Relaxed surfaces of PdF2 (Pa-3)

Miller indices refer to the conventional cell with roughly a = 5.3 Å. A slab's termination, or an adsorbate's site, needn't be the most stable one. Unless it was free, the lattice is the bulk crystal's, which may come from another functional.

A (201) slab (40 F and 20 Pd atoms, net moment 4.9 μB), relaxed in r2SCAN with the first 24 atoms held:
60
Lattice="5.4274 0 0 0 11.8288 0 0 0 25.7968" pbc="T T F"
F 4.551 8.677 10.679
Pd 2.714 4.763 10.765
Pd 0 10.677 10.765
F 0.876 0.849 10.851
F 4.551 3.668 11.129
F 1.837 8.229 11.58
Pd 2.714 1.219 11.944
Pd 0 7.133 11.944
F 3.59 11.047 11.858
F 1.837 3.219 12.03
F 3.59 6.038 12.308
F 0.876 10.599 12.759
F 4.551 1.589 13.038
Pd 0 3.589 13.124
Pd 2.714 9.503 13.124
F 0.876 5.589 13.21
F 4.551 8.408 13.488
F 1.837 1.14 13.939
F 3.59 3.959 14.217
Pd 0 0.045 14.303
Pd 2.714 5.959 14.303
F 1.837 7.96 14.389
F 3.59 10.778 14.667
F 0.876 3.511 15.118
F 4.345 5.322 6.852
F 4.424 11.657 7.243
F 1.656 5.82 7.506
Pd 2.734 0.784 7.635
F 3.846 2.559 7.679
Pd 2.827 4.256 7.663
F 1.775 10.891 7.656
F 0.976 1.621 7.798
F 3.713 9.029 8.127
Pd 5.402 10.113 8.054
Pd 5.373 5.832 8.504
F 1.016 8.529 8.763
F 1.69 3.577 9.211
Pd 5.378 2.316 9.537
F 3.722 6.176 9.511
Pd 2.726 8.634 9.779
F 3.665 1.234 10.048
F 0.916 6.038 10.265
F 4.55 6.329 15.193
Pd 2.696 2.498 15.492
Pd 5.366 8.228 15.472
F 0.924 10.284 15.553
F 4.5 1.329 15.763
Pd 2.668 10.639 16.535
F 1.899 0.855 16.584
F 3.45 8.475 16.597
F 3.586 3.445 17.237
F 0.842 7.925 17.308
Pd 2.478 6.895 17.394
F 4.356 10.949 17.515
Pd 0.008 0.904 17.639
Pd 5.225 4.437 17.705
F 4.234 6.133 17.828
F 0.81 2.768 17.983
F 1.487 5.401 18.242
F 1.754 10.615 18.189
